Relaxed structures from a DFT study of these cases:
- bulk wurtzite Al0.67Sc0.33N; ordered alloy with zigzag chains of the rarer cation, stress-free
- bulk rock-salt TiN; stress-free
- bulk fcc Al; stress-free
- a shorted capacitor of wurtzite Al0.67Sc0.33N (0001) on Ti-ended TiN(111) and under Al(111); 8 cation planes thick, ordered alloy with zigzag chains of the rarer cation, rock-salt TiN and fcc Al strained to fit the film, abrupt single-domain model

They can include metastable forms, forms that only their symmetry keeps from distorting, and reference structures, such as a clean host or a free molecule. Many lattices were held, and may come from another functional. Learned potentials proposed many of the starting structures, and made any amorphous part.

A periodic stack of film and electrode (36 Al, 36 N, 8 Sc and 16 Ti atoms), relaxed in r2SCAN+rVV10 with its third lattice vector free:
96
Lattice="5.6364 0 0 -2.8182 4.9051 0 0.0808 3.2217 41.5549" pbc="T T T"
N 2.935 1.826 1.757
N 0.118 3.046 1.757
N 2.649 4.888 2.092
Sc -0.861 4.888 2.239
Al 4.679 1.677 2.447
Al 1.861 3.194 2.448
N 4.593 1.785 4.304
N 1.775 3.085 4.305
N -0.777 4.887 4.421
Sc 2.766 4.888 4.756
Al 2.82 1.648 4.911
Al 0.001 3.22 4.912
N 2.886 1.753 6.785
N 0.068 3.116 6.786
N 2.666 4.887 6.928
Sc -0.9 4.887 7.325
Al 4.674 1.653 7.374
Al 1.856 3.215 7.373
N 4.598 1.754 9.256
N 1.78 3.112 9.255
N -0.819 4.886 9.479
Sc 2.729 4.885 9.822
Al 2.819 1.67 9.87
Al 0.002 3.197 9.869
N 2.903 1.772 11.745
N 0.086 3.093 11.744
N 2.658 4.884 11.982
Sc -0.865 4.884 12.26
Al 4.67 1.674 12.376
Al 1.851 3.19 12.381
N 4.591 1.783 14.25
N 1.772 3.082 14.261
N -0.776 4.884 14.395
Sc 2.761 4.888 14.694
Al 2.822 1.645 14.869
Al -0.004 3.215 14.87
N 2.885 1.748 16.764
N 0.057 3.109 16.767
N 2.653 4.89 16.795
Al 4.682 1.617 17.331
Al 1.867 3.246 17.29
Sc -0.943 4.883 17.373
Al 1.86 3.194 20.018
Al 4.64 3.19 19.995
Al 0.472 5.628 20.011
Al 3.276 5.681 20.004
Al 0.456 2.382 22.308
Al 3.278 2.379 22.307
Al -0.954 4.831 22.341
Al 1.869 4.833 22.314
Al 0.456 4.007 24.656
Al 3.268 3.999 24.663
Al -0.96 6.461 24.657
Al 1.857 6.457 24.657
Al 1.841 3.186 26.991
Al 4.659 3.183 26.984
Al 0.435 5.633 26.986
Al 3.254 5.64 26.981
Al 0.407 2.359 29.306
Al 3.234 2.364 29.307
Al -0.998 4.817 29.308
Al 1.819 4.815 29.307
Ti 1.819 3.188 31.554
Ti 4.638 3.189 31.555
Ti 0.411 5.641 31.551
Ti 3.228 5.64 31.553
N 0.41 4.008 32.756
N 3.228 4.008 32.756
N -0.999 6.46 32.755
N 1.818 6.46 32.76
Ti -1 4.828 34.001
Ti 1.818 4.826 33.998
Ti -2.407 7.281 33.998
Ti 0.407 7.282 33.997
N 1.816 3.193 35.277
N 4.635 3.191 35.292
N 0.408 5.646 35.287
N 3.223 5.643 35.292
Ti 0.415 4.006 36.583
Ti 3.216 3.999 36.584
Ti -1.001 6.472 36.58
Ti 1.81 6.458 36.573
N -1.013 4.83 37.79
N 1.831 4.822 37.837
N -2.414 7.31 37.809
N 0.392 7.269 37.829
Ti 4.617 3.202 38.987
Ti 0.394 5.619 38.994
Ti 3.235 5.71 39.001
Ti 1.822 3.193 39.073
N 1.782 6.323 40.625
N 4.605 4.979 40.65
N 2.036 3.203 41.289
Al 2.853 4.867 41.465
Al 0.027 6.437 41.466
Sc 2.784 8.106 41.485

A periodic stack of film and electrode (36 Al, 36 N, 8 Sc and 16 Ti atoms), relaxed in r2SCAN+rVV10 with its third lattice vector free:
96
Lattice="5.6364 0 0 -2.8182 4.9051 0 0.2715 -2.5772 41.8596" pbc="T T T"
N 2.834 1.743 1.837
N 0.016 3.079 1.843
N 5.415 -0.041 1.886
Sc 1.849 -0.041 2.328
Al 4.622 1.616 2.415
Al 1.805 3.205 2.415
N -1.079 1.722 4.294
N 1.74 3.1 4.294
N 1.951 -0.041 4.478
Sc 5.511 -0.041 4.871
Al 2.771 1.64 4.897
Al -0.047 3.183 4.896
N 2.85 1.741 6.778
N 0.032 3.08 6.778
N 5.435 -0.042 6.998
Sc 1.894 -0.042 7.323
Al -1.012 1.644 7.405
Al 1.807 3.177 7.405
N -1.087 1.742 9.279
N 1.731 3.079 9.278
N 1.967 -0.042 9.462
Sc -0.123 -0.042 9.813
Al 2.772 1.639 9.893
Al -0.046 3.183 9.893
N 2.848 1.738 11.764
N 0.03 3.083 11.764
N -0.2 -0.042 11.97
Sc 1.896 -0.042 12.314
Al -1.013 1.647 12.385
Al 1.805 3.175 12.385
N -1.096 1.755 14.256
N 1.723 3.066 14.257
N 1.979 -0.042 14.467
Sc -0.132 -0.042 14.753
Al 2.774 1.644 14.892
Al -0.044 3.176 14.892
N -0.268 -0.043 16.843
N 2.844 1.762 16.777
N 0.026 3.054 16.777
Sc 1.835 -0.044 17.319
Al -1.013 1.606 17.374
Al 1.806 3.212 17.369
Ti 4.705 -0.057 19.891
Ti 0.434 2.423 19.935
Ti 3.24 2.379 19.932
Ti 1.856 -0.055 20.099
N 0.431 0.778 21.159
N 3.283 0.763 21.159
N -0.979 3.2 21.164
N 1.849 3.222 21.151
Ti 0.432 -0.871 22.4
Ti 3.265 -0.873 22.4
Ti -0.968 1.582 22.394
Ti 1.851 1.591 22.401
N 1.847 -0.051 23.694
N 4.666 -0.052 23.699
N 0.439 2.401 23.698
N 3.257 2.402 23.696
Ti 0.435 0.766 24.985
Ti 3.254 0.765 24.986
Ti -0.973 3.218 24.986
Ti 1.844 3.218 24.989
N 0.435 -0.87 26.223
N 3.252 -0.868 26.223
N -0.976 1.585 26.224
N 1.843 1.584 26.223
Ti 1.843 -0.051 27.424
Ti 4.659 -0.051 27.426
Ti 0.433 2.404 27.425
Ti 3.249 2.4 27.433
Al 1.821 -1.69 29.666
Al 4.648 -1.687 29.672
Al 0.414 0.768 29.658
Al 3.235 0.76 29.672
Al 1.764 -0.086 31.951
Al 4.598 -0.094 31.968
Al 0.358 2.351 31.957
Al 3.182 2.366 32.014
Al 3.135 -0.942 34.233
Al -1.073 1.505 34.345
Al 1.718 1.495 34.329
Al 0.318 -0.921 34.352
Al 1.743 -1.78 36.598
Al 4.476 -1.735 36.58
Al 3.07 0.603 36.594
Al 0.261 0.671 36.994
Al 3.055 2.272 38.584
Al 4.508 -0.472 39.28
Al 1.783 0.031 39.29
Al -0.126 2.31 39.439
N 4.773 -0.758 41.164
N 1.945 0.429 41.161
N -0.491 2.281 41.377
Sc 2.971 2.285 41.542
Al 3.038 -0.935 41.839
Al 0.218 0.601 41.847
